Relaxed structures from a DFT study of a free-standing (101) film of 8 cation layers cut from tetragonal (P42/nmc) ZrO2; indexed on a 3.6 × 3.6 × 5.2 Å cell, with 4 H2O taken up on each face per 45 Å² cell

They can include metastable forms, forms that only their symmetry keeps from distorting, and reference structures, such as a clean host or a free molecule. Many lattices were held, and may come from another functional. Learned potentials proposed many of the starting structures, and made any amorphous part.

A film (16 H, 72 O and 32 Zr atoms), relaxed in r2SCAN+rVV10:
120
Lattice="7.1895 0 0 3.5947 6.3247 0 0 0 40.5" pbc="T T F"
H 1.795 1.185 6.993
H 5.39 1.185 6.993
H 2.838 3.222 7.48
H 4.351 3.22 7.481
H 6.433 3.222 7.48
H 7.946 3.22 7.481
O 3.595 3.851 7.569
O 7.19 3.851 7.569
O 1.797 1.859 7.677
O 5.391 1.859 7.677
H 3.594 6.21 7.869
H 7.189 6.211 7.869
O 3.594 0.015 8.822
O 7.189 0.015 8.822
O 5.392 3.612 9.549
O 8.987 3.612 9.549
Zr 1.797 1.412 9.763
Zr 5.392 1.412 9.763
Zr 3.595 4.466 9.916
Zr 7.19 4.466 9.916
O 3.595 2.102 10.448
O 7.189 2.102 10.448
O 5.392 5.89 10.721
O 8.986 5.89 10.721
O 3.595 4.363 11.941
O 7.19 4.363 11.94
O 1.797 1.656 12.277
O 5.392 1.656 12.277
Zr 5.391 5.691 12.804
Zr 8.986 5.691 12.804
Zr 3.594 2.482 12.856
Zr 7.189 2.482 12.856
O 3.594 0.192 13.411
O 7.189 0.192 13.411
O 5.393 3.821 13.728
O 8.987 3.821 13.728
O 3.596 2.342 14.909
O 7.191 2.342 14.909
O 5.391 5.958 15.208
O 8.986 5.958 15.208
Zr 3.593 0.468 15.811
Zr 7.188 0.468 15.811
Zr 5.39 3.648 15.787
Zr 8.985 3.648 15.787
O 3.593 4.497 16.383
O 7.188 4.497 16.383
O 1.799 1.776 16.693
O 5.393 1.776 16.693
O 3.597 0.313 17.872
O 7.191 0.313 17.872
O 5.39 3.919 18.174
O 8.985 3.919 18.174
Zr 1.795 1.612 18.756
Zr 5.389 1.612 18.756
Zr 3.592 4.764 18.77
Zr 7.187 4.764 18.77
O 3.593 2.461 19.35
O 7.187 2.461 19.35
O 5.393 6.064 19.657
O 8.988 6.064 19.657
O 3.596 4.602 20.835
O 7.191 4.602 20.835
O 1.795 1.881 21.141
O 5.39 1.881 21.141
Zr 3.592 2.73 21.736
Zr 7.187 2.73 21.736
Zr 5.389 5.903 21.722
Zr 8.984 5.903 21.722
O 3.593 0.423 22.317
O 7.187 0.423 22.317
O 5.393 4.029 22.62
O 8.988 4.029 22.62
O 3.596 2.565 23.799
O 7.191 2.565 23.799
O 5.39 6.17 24.11
O 8.985 6.17 24.11
Zr 3.592 0.693 24.707
Zr 7.187 0.693 24.707
Zr 5.389 3.874 24.681
Zr 8.984 3.874 24.681
O 3.592 4.708 25.285
O 7.187 4.708 25.284
O 1.798 2.001 25.585
O 5.393 2.001 25.585
O 3.596 0.523 26.766
O 7.191 0.523 26.766
O 5.39 4.154 27.084
O 8.985 4.154 27.084
Zr 1.795 1.864 27.638
Zr 5.39 1.864 27.638
Zr 3.593 4.978 27.693
Zr 7.187 4.978 27.693
O 3.593 2.689 28.217
O 7.187 2.689 28.219
O 5.393 6.309 28.556
O 8.987 6.309 28.556
O 3.596 4.781 29.775
O 7.191 4.781 29.775
O 1.796 2.246 30.05
O 5.39 2.246 30.05
Zr 5.39 6.207 30.58
Zr 8.985 6.207 30.58
Zr 3.593 2.936 30.738
Zr 7.188 2.936 30.736
O 3.593 0.736 30.95
O 7.188 0.736 30.948
O 5.392 4.334 31.677
O 8.987 4.334 31.677
H 5.394 4.464 32.629
H 8.988 4.465 32.629
O 3.594 2.49 32.823
O 7.189 2.49 32.822
O 1.796 0.497 32.929
O 5.391 0.497 32.929
H 1.04 1.127 33.018
H 2.552 1.126 33.019
H 4.635 1.127 33.019
H 6.148 1.127 33.018
H 3.596 3.164 33.507
H 7.192 3.164 33.505

A film (16 H, 72 O and 32 Zr atoms), relaxed in r2SCAN+rVV10:
120
Lattice="7.1895 0 0 3.5947 6.3247 0 0 0 40.6" pbc="T T F"
H 2.181 1.138 6.992
H 4.579 3.943 7.303
H 3.113 3.383 7.446
H 7.924 2.846 7.502
O 2.173 1.88 7.606
O 3.686 4.177 7.586
H 4.26 1.78 7.693
H 6.373 2.644 7.688
O 7.094 3.316 7.757
H 6.914 0.112 7.985
O 5.109 1.413 7.977
H 7.398 6.304 8.168
O 6.735 5.999 8.81
O 7.208 0.202 8.9
O 9.132 3.581 9.502
Zr 1.894 1.372 9.694
O 5.372 3.584 9.771
Zr 7.31 4.334 9.982
Zr 3.66 4.619 10
Zr 5.515 1.452 10.061
O 3.579 1.842 10.626
O 7.356 2.175 10.606
O 8.96 5.822 10.743
O 5.139 5.99 10.876
O 3.504 4.284 11.998
O 7.147 4.396 12.004
O 5.462 1.646 12.315
O 1.813 1.612 12.626
Zr 9.002 5.647 12.888
Zr 5.409 5.725 12.919
Zr 3.639 2.445 12.952
Zr 7.237 2.519 12.989
O 7.16 0.129 13.543
O 3.656 0.178 13.517
O 5.374 3.807 13.811
O 8.911 3.845 13.852
O 3.586 2.346 15.009
O 7.159 2.33 15.027
O 5.407 5.959 15.292
O 8.988 5.94 15.366
Zr 3.604 0.473 15.924
Zr 7.196 0.452 15.915
Zr 5.392 3.638 15.879
Zr 8.986 3.655 15.918
O 3.608 4.492 16.491
O 7.176 4.486 16.499
O 1.792 1.771 16.8
O 5.369 1.779 16.805
O 3.585 0.309 17.984
O 7.182 0.311 17.979
O 5.389 3.912 18.298
O 8.987 3.923 18.27
Zr 1.796 1.607 18.866
Zr 5.39 1.614 18.867
Zr 3.597 4.765 18.881
Zr 7.186 4.761 18.878
O 3.588 2.459 19.461
O 7.192 2.459 19.458
O 5.383 6.062 19.766
O 8.981 6.062 19.765
O 3.59 4.602 20.945
O 7.184 4.602 20.943
O 5.389 1.883 21.245
O 1.794 1.879 21.251
Zr 3.592 2.729 21.842
Zr 7.187 2.729 21.842
Zr 5.388 5.902 21.831
Zr 8.983 5.901 21.827
O 3.592 0.423 22.424
O 7.184 0.422 22.424
O 5.387 4.029 22.728
O 8.981 4.029 22.727
O 3.591 2.567 23.906
O 7.186 2.567 23.906
O 5.389 6.172 24.217
O 8.983 6.17 24.22
Zr 3.591 0.695 24.814
Zr 7.186 0.695 24.814
Zr 5.388 3.875 24.79
Zr 8.983 3.876 24.789
O 3.591 4.709 25.393
O 7.185 4.709 25.393
O 1.794 2.003 25.691
O 5.389 2.002 25.691
O 3.592 0.525 26.872
O 7.187 0.525 26.872
O 5.388 4.154 27.189
O 8.982 4.154 27.188
Zr 1.792 1.866 27.743
Zr 5.387 1.866 27.743
Zr 3.59 4.98 27.797
Zr 7.185 4.98 27.797
O 3.59 2.691 28.323
O 7.185 2.691 28.324
O 5.39 6.309 28.658
O 8.984 6.309 28.659
O 3.592 4.782 29.878
O 7.187 4.782 29.878
O 1.793 2.246 30.153
O 5.388 2.246 30.153
Zr 5.387 6.207 30.682
Zr 8.982 6.207 30.682
Zr 3.59 2.936 30.839
Zr 7.185 2.936 30.839
O 3.59 0.736 31.051
O 7.185 0.736 31.05
O 5.389 4.334 31.777
O 8.984 4.334 31.777
H 5.39 4.464 32.729
H 8.985 4.464 32.729
O 3.591 2.489 32.925
O 7.186 2.489 32.924
O 1.793 0.496 33.031
O 5.388 0.496 33.031
H 1.037 1.126 33.12
H 2.549 1.125 33.12
H 4.632 1.125 33.12
H 6.144 1.125 33.12
H 3.593 3.163 33.608
H 7.188 3.163 33.607

A film (16 H, 72 O and 32 Zr atoms), relaxed in r2SCAN+rVV10:
120
Lattice="7.1895 0 0 3.5947 6.3247 0 0 0 41.2" pbc="T T F"
H 7.473 5.345 6.996
O 7.236 6.285 6.982
H 4.459 0.475 7.174
H 2.109 1.027 7.818
H 4.688 2.44 8.064
H 6.549 3.109 8.054
O 5.281 1.694 8.219
H 8.053 2.94 8.196
O 7.351 3.65 8.212
O 1.564 1.43 8.507
H 7.095 6.281 8.646
H 0.205 0.185 8.711
O 10.393 6.095 9.364
O 7.162 6.301 9.635
O 5.337 3.674 10.002
O 9.083 3.573 10.195
Zr 5.417 1.331 10.281
Zr 7.223 4.348 10.541
Zr 1.927 1.419 10.564
Zr 3.627 4.504 10.706
O 7.172 2.089 10.969
O 3.725 2.112 11.215
O 5.224 5.885 11.437
O 8.997 5.878 11.462
O 7.108 4.305 12.56
O 3.574 4.352 12.726
O 1.809 1.702 12.913
O 5.441 1.619 13.121
Zr 5.396 5.658 13.515
Zr 9.024 5.721 13.511
Zr 3.64 2.445 13.574
Zr 7.218 2.497 13.619
O 3.58 0.171 14.095
O 7.24 0.197 14.158
O 5.413 3.822 14.466
O 8.901 3.837 14.452
O 3.573 2.34 15.62
O 7.188 2.344 15.662
O 8.995 5.975 15.929
O 5.41 5.95 15.958
Zr 3.606 0.472 16.549
Zr 7.205 0.461 16.542
Zr 5.405 3.657 16.53
Zr 8.987 3.652 16.503
O 3.595 4.496 17.105
O 7.202 4.504 17.123
O 1.803 1.781 17.425
O 5.375 1.783 17.426
O 3.596 0.318 18.607
O 7.188 0.316 18.603
O 5.395 3.926 18.9
O 8.992 3.919 18.913
Zr 1.8 1.618 19.487
Zr 5.393 1.613 19.489
Zr 3.596 4.767 19.502
Zr 7.195 4.767 19.502
O 3.599 2.465 20.084
O 7.189 2.465 20.08
O 5.393 6.066 20.385
O 8.987 6.065 20.385
O 3.596 4.606 21.564
O 7.191 4.605 21.565
O 1.799 1.882 21.865
O 5.395 1.88 21.867
Zr 5.394 5.902 22.447
Zr 3.597 2.73 22.458
Zr 7.191 2.73 22.459
Zr 8.988 5.902 22.45
O 3.596 0.425 23.041
O 7.191 0.424 23.043
O 5.393 4.027 23.342
O 8.99 4.027 23.343
O 3.597 2.565 24.522
O 7.191 2.566 24.522
O 5.394 6.167 24.831
O 8.988 6.168 24.83
Zr 3.596 0.692 25.426
Zr 7.191 0.692 25.425
Zr 5.393 3.87 25.404
Zr 8.988 3.87 25.404
O 3.596 4.707 26.006
O 7.191 4.706 26.006
O 1.799 1.997 26.304
O 5.394 1.997 26.304
O 3.596 0.52 27.485
O 7.191 0.52 27.485
O 5.394 4.148 27.801
O 8.989 4.148 27.801
Zr 1.799 1.859 28.358
Zr 5.394 1.859 28.358
Zr 3.596 4.975 28.407
Zr 7.191 4.974 28.407
O 3.596 2.684 28.937
O 7.191 2.684 28.937
O 5.394 6.302 29.271
O 8.989 6.302 29.271
O 3.597 4.776 30.49
O 7.192 4.776 30.49
O 1.799 2.239 30.764
O 5.394 2.239 30.764
Zr 5.393 6.199 31.295
Zr 8.988 6.199 31.295
Zr 3.596 2.93 31.449
Zr 7.191 2.93 31.449
O 3.596 0.729 31.661
O 7.191 0.729 31.661
O 5.394 4.326 32.39
O 8.989 4.326 32.39
H 5.395 4.455 33.343
H 8.99 4.455 33.343
O 3.597 2.481 33.534
O 7.192 2.481 33.534
O 1.799 0.489 33.641
O 5.393 0.489 33.641
H 1.043 1.12 33.73
H 2.555 1.118 33.731
H 4.638 1.12 33.73
H 6.15 1.118 33.731
H 3.598 3.155 34.217
H 7.193 3.154 34.218
